Relaxed structures: PtTeSe on PtSSe

In the stack, the two sheets are strained by up to about 3% to share a cell.

The stack (Pt25S13Se25Te12), relaxed in r2SCAN+rVV10:
75
Lattice="13.1403 0 0 -6.5702 11.3799 0 0 0 22.6875" pbc="T T F"
S 7.584 0.289 7.018
S 4.042 1.167 7.02
S 0.503 2.042 7.02
S 10.108 2.92 7.019
S 6.569 3.793 7.019
S 3.028 4.666 7.018
S -0.506 5.545 7.019
S 9.098 6.425 7.019
S 5.56 7.293 7.02
S 2.024 8.169 7.019
S -1.515 9.046 7.02
S -5.055 9.921 7.022
S 4.55 10.795 7.021
Pt 0 -0.001 8.23
Pt 9.605 0.875 8.224
Pt 6.064 1.75 8.22
Pt 2.524 2.625 8.226
Pt -1.011 3.502 8.227
Pt 8.592 4.379 8.221
Pt 5.052 5.252 8.224
Pt 1.515 6.127 8.227
Pt -2.021 7.005 8.227
Pt 7.581 7.88 8.228
Pt 4.044 8.753 8.228
Pt 0.507 9.628 8.225
Pt -3.033 10.504 8.228
Se 8.088 2.338 9.541
Se 4.546 3.204 9.548
Se 2.023 0.581 9.561
Se 11.626 1.466 9.557
Se 1.01 4.085 9.561
Se -2.529 4.967 9.555
Se 7.068 5.835 9.55
Se 3.533 6.708 9.559
Se 0.002 7.586 9.561
Se -3.539 8.46 9.561
Se 6.063 9.338 9.563
Se 2.531 10.216 9.556
Se -1.004 11.083 9.552
Se 4.684 0.174 12.943
Se 11.258 0.164 12.937
Se 1.403 2.071 12.935
Se -1.876 3.959 12.941
Se 4.69 3.971 12.947
Se 1.405 5.862 12.935
Se 7.984 5.86 12.944
Se -1.877 7.756 12.936
Se 4.692 7.757 12.936
Se 1.4 9.648 12.94
Se -5.164 9.654 12.933
Se 7.974 2.063 12.953
Pt 0.31 0.17 14.263
Pt 6.879 0.169 14.269
Pt 3.595 2.067 14.267
Pt 10.168 2.066 14.268
Pt 0.311 3.962 14.266
Pt 6.881 3.964 14.27
Pt -2.974 5.86 14.267
Pt 3.595 5.862 14.267
Pt 0.311 7.757 14.266
Pt 6.881 7.759 14.264
Pt -2.976 9.652 14.265
Pt 3.596 9.652 14.265
Te 2.5 0.17 15.708
Te 9.07 0.169 15.71
Te -0.783 2.067 15.71
Te 5.784 2.067 15.71
Te 2.5 3.966 15.713
Te 9.072 3.963 15.711
Te -0.783 5.859 15.714
Te 5.785 5.862 15.71
Te -4.07 7.756 15.71
Te 2.498 7.757 15.714
Te -0.787 9.651 15.712
Te 5.785 9.654 15.708
